Relaxed structures: amorphous Zn65Sn15In13Ga7 oxide

A learned potential made each cell by melting and quenching, and DFT then relaxed it at 0 K.

A cell of the glass, with its volume free (Ga3In5O55Sn7Zn29), relaxed in r2SCAN+rVV10:
99
Lattice="10.5571 0 0 0 10.5571 0 0 0 10.5571" pbc="T T T"
O 7.878 0.403 0.4
O 0.178 1.198 0.733
O 8.081 2.955 0.676
O 3.272 7.828 0.664
O 0.807 9.006 0.656
O 6.271 8.22 0.768
O 5.129 5.254 0.973
O 8.056 5.533 0.995
Zn 9.785 4.554 1.149
O 5.361 2.364 1.263
O 0.659 5.868 1.417
O 2.621 3.749 1.555
O 8.957 8.272 1.748
O 2.733 0.384 1.826
Ga 7.16 1.668 1.802
Zn 1.717 2.03 1.842
In 9.664 10.261 1.811
Sn 4.828 7.101 1.859
Zn 4.615 0.328 1.992
Sn 2.217 9.04 2.109
Sn 4.546 3.816 2.46
Zn 7.138 8.889 2.451
Zn 10.335 7.182 2.615
O 6.312 0.244 2.77
Zn 1.939 5.342 2.81
Zn 7.489 5.354 2.821
O 4.181 8.852 2.853
O 8.629 1.242 2.971
O 6.456 6.984 3.141
O 1.813 7.411 3.137
O 9.367 4.658 3.152
O 6.442 3.764 3.256
O 3.956 5.647 3.342
O 0.37 9.733 3.425
O 0.99 2.112 3.641
Zn 9.682 2.684 3.572
O 3.708 2.627 3.89
O 7.805 9.043 4.282
O 1.326 4.701 4.589
O 10.183 7.122 4.607
Zn 7.199 0.44 4.72
Zn 1.161 0.46 4.68
Zn 4.166 9.249 4.738
Zn 9.654 9.069 4.907
Ga 2.106 3.054 4.973
Ga 6.953 7.521 4.965
Zn 1.58 7.733 5.003
Zn 7.181 3.819 5.079
Sn 9.901 5.182 5.102
Zn 4.113 6.079 5.282
Zn 4.723 1.859 5.403
O 9.131 3.312 5.361
O 7.688 5.749 5.415
O 2.326 9.593 5.393
O 5.162 7.734 5.542
O 5.286 10.553 5.564
O 6.577 2.222 5.844
O 8.936 0.243 5.968
O 1.074 1.807 6.234
O 2.552 6.736 6.338
O 3.424 2.961 6.432
Zn 9.71 1.973 6.658
O 7.492 8.138 6.802
O 10.518 8.712 6.913
O 10.321 5.243 7.03
Zn 5.788 9.316 6.962
O 5.068 5.532 7.151
Zn 1.764 9.657 7.249
Zn 6.995 6.219 7.318
Sn 8.795 9.614 7.625
Zn 6.912 2.056 7.723
Zn 2.27 1.966 7.767
In 0.86 6.814 7.751
Zn 4.298 3.915 7.924
O 6.952 0.113 8.132
In 3.829 6.923 8.137
O 8.711 2.752 8.233
O 2.229 8.273 8.61
O 2.387 0.271 8.684
O 9.969 0.383 8.744
Zn 9.469 4.706 8.672
O 5.109 8.563 8.654
O 5.795 3.063 8.967
O 7.684 5.603 8.954
O 2.405 5.716 9.144
O 3.084 2.942 9.23
O 8.214 8.765 9.345
O 10.306 6.601 9.493
Zn 3.513 9.403 9.658
Sn 6.519 9.69 9.916
Zn 0.947 10.407 9.894
Sn 9.314 1.908 9.982
Zn 4.5 1.968 10.064
O 10.518 3.655 10.078
Zn 1.953 4.165 10.235
In 6.694 4.373 10.36
O 4.828 0.083 10.463
Zn 1.465 6.999 10.523
In 8.577 7.157 10.471

A cell of the glass, with its volume free (Ga3In7O56Sn6Zn29), relaxed in r2SCAN+rVV10:
101
Lattice="10.6593 0 0 0 10.6593 0 0 0 10.6593" pbc="T T T"
Zn 1.796 5.044 0.029
O 3.508 9.351 0.049
Zn 10.416 7.018 0.163
Ga 10.53 2.1 0.3
Zn 8.608 4.052 0.288
Sn 7.3 6.649 0.336
In 3.802 7.215 0.335
In 1.471 9.594 0.417
O 1.288 3.385 0.937
O 1.693 6.856 0.975
O 10.138 9.086 0.979
Zn 7.483 1.431 1.12
O 9.083 5.772 1.08
O 7.651 8.486 1.281
Zn 5.869 9.356 1.353
O 9.239 2.574 1.554
O 6.064 2.781 1.756
Zn 4.523 1.518 1.915
O 6.53 5.631 1.994
O 4.584 7.991 2.144
O 2.056 9.92 2.369
O 8.002 0.295 2.835
Zn 1.675 3.334 2.849
Zn 1.363 6.588 2.849
O 5.099 10.555 2.815
Zn 8.566 6.002 2.986
In 9.058 8.994 2.965
O 3.614 2.78 3.137
Zn 9.323 1.775 3.282
In 5.434 4.063 3.275
Zn 5.802 6.98 3.268
Sn 3.624 9.232 3.459
O 10.289 7.236 3.598
O 7.584 7.633 3.746
Zn 1.158 0.217 3.762
O 0.579 2.001 3.778
O 1.258 4.947 3.838
O 4.577 5.712 4.193
O 2.443 7.654 4.15
Zn 6.502 0.314 4.263
O 8.653 5.004 4.571
O 10.332 9.855 4.572
Zn 3.616 1.674 4.742
O 2.803 10.513 4.813
O 6.324 3.297 4.996
O 5 8.407 4.953
Zn 0.777 8.318 5.074
O 8.921 1.958 5.159
Zn 10.313 5.756 5.187
Ga 8.095 3.569 5.487
Zn 1.938 4.373 5.516
Zn 7.038 7.948 5.51
Sn 3.793 6.898 5.635
O 7.548 9.9 5.626
O 5.141 0.856 5.672
Zn 0.27 2.351 5.775
Zn 9.295 0.135 5.934
O 2.378 2.571 5.952
O 0.066 4.214 6.388
Zn 3.775 10.109 6.545
O 2.679 8.419 6.632
Zn 5.785 2.446 6.678
O 2.458 5.773 6.717
O 10.635 7.357 6.66
O 5.098 6.1 7.108
O 7.385 7.193 7.204
O 8.009 3.74 7.344
Ga 6.93 10.182 7.343
O 10.247 1.191 7.385
O 6.994 1.29 7.728
Zn 3.105 2.323 7.695
Zn 7.013 5.349 7.727
Zn 9.11 7.806 7.795
O 5.305 9.512 7.869
Sn 1.561 7.458 8.018
O 2.989 0.466 8.125
O 4.844 3.28 8.186
Zn 0.335 4.356 8.246
O 8.456 9.639 8.244
Zn 5.527 7.613 8.302
Zn 0.976 0.256 8.438
In 3.717 5.073 8.38
Sn 8.606 2.09 8.565
O 2.14 3.643 8.845
O 3.3 7.076 8.966
O 0.812 9.035 9.047
O 0.659 6.034 9.242
O 9.96 3.299 9.541
In 4.603 10.626 9.545
O 6.905 5.163 9.706
O 8.781 7.542 9.748
O 9.263 0.769 10.115
O 7.421 2.65 10.142
O 5.752 7.671 10.224
Sn 8.524 9.555 10.305
O 1.23 0.95 10.377
Zn 2.532 2.429 10.383
In 5.563 3.548 10.372
O 4.277 1.753 10.639
O 3.916 4.979 10.626
O 6.597 10.535 10.6

A cell of the glass, with its volume free (Ga3In5O54Sn7Zn28), relaxed in r2SCAN+rVV10:
97
Lattice="10.6823 0 0 0 10.6823 0 0 0 10.6823" pbc="T T T"
In 7.358 3.907 0.052
Zn 0.919 3.399 0.183
Zn 3.4 5.429 0.466
O 10.151 7.553 0.819
O 3.473 0.826 0.904
O 6.691 10.112 0.914
O 5.782 2.852 1.196
O 2.521 3.846 1.185
Zn 9.48 5.656 1.304
Zn 6.25 6.953 1.31
In 8.727 9.235 1.256
Zn 1.503 0.74 1.422
O 1.705 9.426 1.399
Sn 7.069 1.265 1.648
Zn 3.916 2.621 1.587
O 10.37 3.863 1.616
O 7.528 5.358 1.567
O 2.239 6.543 1.67
O 9.106 0.658 1.775
O 4.859 5.548 1.903
Zn 3.708 9.878 1.968
O 4.683 8.239 2.201
Sn 0.879 7.873 2.451
O 7.548 8.009 2.509
O 7.918 2.853 2.614
Zn 1.214 4.722 2.623
O 0.989 1.714 2.965
In 6.356 4.284 3.025
Sn 9.772 2.308 3.086
O 10.502 6.242 3.085
Zn 6.183 9.285 3.061
Sn 3.707 6.67 3.169
O 10.102 9.01 3.312
O 6.42 0.497 3.409
O 3.349 0.135 3.637
Zn 8.949 7.368 3.599
O 4.688 3.083 3.687
O 2.367 7.972 3.95
O 2.533 5.068 4.117
Zn 4.861 1.229 4.219
O 10.271 3.804 4.414
Zn 1.916 1.211 4.545
O 5.036 6.015 4.607
O 9.462 1.168 4.78
O 7.341 4.355 4.906
O 5.506 8.964 4.895
Zn 10.311 10.134 4.877
Ga 3.815 4.035 5.001
Ga 9.152 4.939 5.337
O 8.587 6.732 5.335
In 3.335 9.373 5.253
Zn 1.184 4.252 5.492
O 1.459 10.284 5.63
O 2.434 2.77 5.673
Sn 5.753 7.284 6.025
O 4.408 0.511 6.06
Zn 8.969 1.934 6.441
O 0.129 5.473 6.469
In 6.285 10.481 6.463
O 4.648 3.937 6.645
O 6.959 1.887 6.734
Ga 8.925 7.872 6.717
Sn 6.669 3.954 6.787
O 3.991 7.927 6.774
O 7.189 8.562 6.825
O 9.828 9.457 6.808
O 8.758 3.975 7.034
Zn 3.42 1.794 7.131
O 6.577 5.967 7.279
Zn 1.073 9.802 7.496
O 9.665 1.339 8.124
O 2.154 0.616 8.193
Sn 10.066 4.974 8.259
O 9.34 6.969 8.283
Zn 8.661 10.346 8.292
Zn 3.452 7.511 8.548
O 6.698 10.537 8.544
Zn 0.773 1.869 8.568
Zn 4.359 4.125 8.709
O 4.362 2.144 8.843
O 1.432 8.306 8.773
Zn 6.357 1.761 8.878
O 0.838 3.831 8.937
O 6.385 3.864 8.855
Zn 7.452 6.455 8.985
O 3.697 5.778 9.332
Zn 10.362 8.053 9.625
O 4.009 9.255 9.631
Zn 3.513 0.584 9.654
O 8.909 5.08 9.909
Zn 5.955 9.316 9.941
O 9.396 9.735 9.985
O 6.701 7.572 10.243
Zn 9.513 1.06 10.411
O 7.755 1.887 10.399
Zn 2.251 8.981 10.358
O 0.675 1.488 10.547

A cell of the glass, with its volume free (Ga4In6O56Sn6Zn29), relaxed in r2SCAN+rVV10:
101
Lattice="10.7359 0 0 0 10.7359 0 0 0 10.7359" pbc="T T T"
O 1.045 0.565 0.024
Zn 1.143 2.536 0.054
O 5.099 4.233 0.2
O 6.498 1.148 0.33
O 2.285 4.14 0.273
O 1.639 8.047 0.669
In 6.55 5.375 1.12
Zn 3.787 3.051 1.191
O 4.185 9.704 1.235
O 10.66 5.816 1.328
Zn 10.238 0.734 1.36
Zn 9.69 3.998 1.475
Zn 6.027 9.107 1.478
Zn 7.162 2.017 1.837
Sn 10.456 7.938 1.778
O 0.117 2.536 1.874
O 7.854 4.002 1.97
In 1.854 5.152 2.063
O 6.119 7.13 2.157
O 3.383 6.526 2.317
Sn 2.832 8.573 2.262
O 5.21 2.088 2.36
O 9.977 9.897 2.427
Zn 4.073 0.478 2.531
O 2.22 10.486 2.718
O 2.943 3.305 2.956
O 9.253 7.169 3.193
O 6.902 9.729 3.225
O 1.147 7.987 3.331
O 8.178 1.825 3.437
Zn 7.569 7.867 3.398
Zn 1.1 2.736 3.538
O 5.561 4.69 3.553
Sn 4.818 6.544 3.812
O 0.893 4.746 3.918
O 4.049 8.483 3.903
Zn 7.556 3.729 3.99
Ga 8.104 0.162 4.145
Sn 4.651 2.872 4.122
In 0.586 10.14 4.073
Zn 10.229 6.061 4.432
O 4.469 0.74 4.483
O 1.098 1.397 4.855
O 6.353 7.417 4.872
O 8.579 4.977 5.108
In 5.455 9.556 5.064
O 9.603 10.564 5.235
Zn 2.223 7.761 5.304
Zn 2.81 0.632 5.407
O 6.292 2.943 5.454
O 3.573 6.306 5.515
O 3.618 3.432 5.741
O 1.87 9.573 5.681
O 7.103 10.636 5.779
In 1.963 4.747 5.866
O 0.737 6.529 6.007
Zn 7.572 6.525 6.106
Zn 10.493 1.506 6.34
O 0.245 3.569 6.534
O 8.978 7.744 6.528
Ga 9.209 4.04 6.575
Zn 5.324 4.192 6.652
Zn 8.606 9.619 6.694
Zn 6.897 1.574 6.765
O 4.875 8.87 6.92
O 8.678 2.348 7.154
O 3.316 0.755 7.288
O 6.184 5.804 7.303
Zn 4.62 7.047 7.325
Ga 10.403 7.032 7.477
Zn 1.768 10.227 7.563
Zn 3.137 2.531 7.706
O 9.179 5.383 7.878
O 0.318 0.732 7.979
O 2.336 4.23 7.978
O 0.614 8.614 8.219
Zn 4.613 10.27 8.171
O 4.765 3.478 8.344
O 6.14 0.823 8.482
Zn 0.545 4.225 8.512
O 8.443 9.648 8.605
Zn 7.331 5.14 8.729
O 0.593 6.249 9.04
O 3.608 6.652 8.968
Zn 8.998 2.4 9.213
O 2.98 9.509 9.163
Sn 2.017 7.726 9.441
O 7.368 3.398 9.485
Zn 3.547 4.775 9.524
In 10.376 10.176 9.47
Sn 5.627 2.449 9.802
Ga 7.35 10.731 9.817
Zn 8.028 8.046 9.864
O 10.282 3.632 10.054
Zn 9.846 5.762 10.232
O 7.884 6.163 10.339
O 9.026 0.82 10.415
O 3.756 1.773 10.384
O 6.618 9.154 10.449
Zn 2.94 0.035 10.658
O 9.78 8.377 10.694

A cell of the glass, with its volume free (Ga2In6O55Sn7Zn29), relaxed in r2SCAN+rVV10:
99
Lattice="10.5882 0 0 0 10.5882 0 0 0 10.5882" pbc="T T T"
Sn 2.021 2.69 0
O 1.081 4.606 0.146
O 7.869 9.828 0.117
Zn 1.749 10.14 0.117
O 9.64 7.573 0.338
Zn 5.815 8.362 0.319
O 5.897 1.859 0.455
O 2.9 1.038 0.669
In 8.308 5.944 0.862
O 8.62 1.867 1.018
O 3.638 3.84 0.991
O 2.441 8.525 0.957
O 0.006 10.44 1.015
Zn 0.818 7.556 1.356
Sn 7.024 0.603 1.62
O 5.455 9.888 1.567
O 6.643 4.728 1.669
O 4.76 7.042 1.694
O 0.856 2.583 1.763
Zn 9.027 8.927 1.774
Zn 3.483 5.554 1.92
Zn 5.144 3.044 2.024
Ga 0.693 4.513 2.074
Zn 3.895 8.816 2.24
O 9.55 5.081 2.362
O 1.721 6.087 2.433
O 7.676 7.358 2.388
Sn 9.99 1.215 2.474
Zn 7.897 3.712 2.831
O 8.443 10.469 2.916
O 6.565 2.029 3.036
O 10.473 8.203 3.045
Sn 6.058 6.229 3.081
Zn 2.138 2.113 3.269
O 4.601 4.794 3.557
O 0.847 0.711 3.821
O 3.946 2.026 3.76
O 9.131 2.543 3.783
O 1.397 3.903 3.88
O 3.118 9.435 3.889
In 9.093 6.841 3.956
Zn 1.134 9.314 3.974
O 7.506 5.301 4.218
O 5.418 7.613 4.414
Zn 1.792 5.759 4.456
Zn 4.308 0.293 4.71
Zn 7.231 1.344 4.716
Ga 4.462 3.447 4.856
In 10.229 3.717 5.056
Zn 3.551 8.027 5.102
O 10.467 5.837 5.153
O 8.253 8.149 5.406
O 6.042 10.356 5.54
O 6.011 2.856 5.796
O 2.682 6.57 5.848
Zn 1.27 0.703 5.893
Zn 7.031 4.518 5.894
O 0.597 9.446 5.964
Zn 9.266 9.653 5.997
O 8.512 0.845 6.126
Sn 6.356 8.233 6.101
O 3.167 0.676 6.271
O 0.509 2.364 6.449
O 3.62 3.946 6.438
O 8.774 4.108 6.676
O 6.066 6.177 6.784
O 4.406 8.531 6.844
Zn 10.044 5.878 7.022
Zn 4.016 5.934 7.077
Zn 9.307 2.29 7.298
Zn 1.943 3.339 7.352
In 6.933 0.465 7.504
Zn 4.799 2.818 7.63
Zn 0.856 8.948 7.849
Sn 3.783 10.156 7.84
O 7.08 9.013 7.875
O 0.68 4.73 7.958
O 8.836 6.795 8.093
O 5.11 1.011 8.344
In 7.147 5.611 8.512
O 9.708 9.741 8.482
O 8.109 1.723 8.73
O 2.022 10.318 8.728
O 3.084 3.089 8.935
O 5.913 3.962 8.852
O 3.695 6.081 9.046
O 1.364 7.635 9.076
Zn 1.69 5.792 9.181
Sn 8.506 8.36 9.296
Zn 10.174 3.995 9.437
O 0.346 2.188 9.495
O 4.513 9.277 9.624
Zn 3.171 7.864 9.791
Zn 4.341 4.46 9.861
O 8.418 4.503 9.903
In 9.529 0.698 9.954
Zn 7.195 2.925 10.043
O 7.001 7.102 10.062
Zn 4.598 0.494 10.529

A cell of the glass, with its volume free (Ga3In5O54Sn7Zn28), relaxed in r2SCAN+rVV10:
97
Lattice="10.6169 0 0 0 10.6169 0 0 0 10.6169" pbc="T T T"
Zn 6.01 1.856 0.198
Zn 3.608 10.265 0.424
O 9.821 0.076 0.694
O 7.304 6.356 0.792
O 4.032 6.466 1.064
Zn 4.557 4.594 1.336
O 4.78 0.855 1.354
In 9.227 2.188 1.388
O 2.337 9.088 1.417
Ga 1.564 3.609 1.454
Sn 2.018 6.985 1.505
O 0.072 7.623 1.61
Zn 0.412 9.512 1.593
O 7.207 2.121 1.732
In 9.3 6.082 1.651
O 0.713 2.047 1.869
O 0.947 5.212 2.171
In 6.012 7.055 2.335
O 3.207 3.615 2.41
O 8.967 4.208 2.459
Zn 5.949 0.015 2.625
O 5.113 8.854 2.555
Zn 3.888 1.877 2.841
Zn 7.102 3.707 2.896
O 5.709 5.04 2.942
Zn 3.313 9.263 3.129
O 8.082 7.262 3.184
O 2.642 6.831 3.425
Zn 8.895 9.051 3.394
O 2.527 0.672 3.526
O 10.609 9.932 3.464
O 7.442 10.242 3.713
O 9.42 1.99 3.763
Zn 2.218 4.781 3.758
Sn 0.664 1.273 3.866
O 5.053 1.042 4.17
Zn 9.953 3.94 4.167
Zn 7.819 1.394 4.514
O 1.109 3.179 4.707
O 6.844 3.173 4.876
Zn 5.21 4.906 4.872
O 2.574 9.091 4.908
Zn 8.523 6.84 5.019
O 4.867 6.876 5.115
Zn 2.929 0.276 5.431
Sn 2.873 7.239 5.447
Zn 0.351 9.171 5.362
Zn 6.857 9.537 5.411
O 3.934 3.457 5.482
O 9.27 5.186 5.479
O 8.951 8.665 5.494
O 1.998 5.463 5.577
O 0.774 0.45 5.754
Sn 5.315 1.995 5.892
O 6.984 0.73 6.207
Zn 7.883 4.096 6.401
O 6.205 5.256 6.641
O 0.987 7.776 6.62
Sn 2.218 3.838 6.687
O 4.084 0.662 6.86
Zn 10.445 6.181 6.863
Ga 5.454 7.036 6.955
O 6.379 8.651 7.023
O 8.922 2.608 7.328
O 3.603 7.425 7.354
In 10.578 1.188 7.52
Zn 8.516 8.767 7.48
O 1.759 2.226 7.714
O 6.068 2.621 7.683
O 8.815 6.893 7.717
O 0.571 4.675 7.807
Ga 7.573 1.365 7.889
O 3.641 4.28 8.126
O 8.971 10.577 8.06
Zn 2.947 0.723 8.356
In 2.068 8.475 8.375
Sn 5.643 4.41 8.509
O 1.211 10.316 8.655
Zn 9.517 3.879 8.925
O 7.621 4.555 8.942
O 5.696 6.481 8.897
Zn 5.928 9.483 8.864
O 6.817 0.634 9.484
Zn 0.96 5.53 9.522
Sn 7.887 6.522 9.487
O 4.103 9.175 9.475
Zn 3.217 3.063 9.627
O 7.6 8.566 9.557
Zn 4.17 7.2 9.896
O 9.983 2.372 10.01
O 2.039 7.093 9.956
Zn 8.548 10.176 10.027
O 2.718 1.275 10.224
O 9.71 5.689 10.173
Zn 0.786 1.05 10.369
O 5.104 3.575 10.352
O 1.969 4.203 10.45
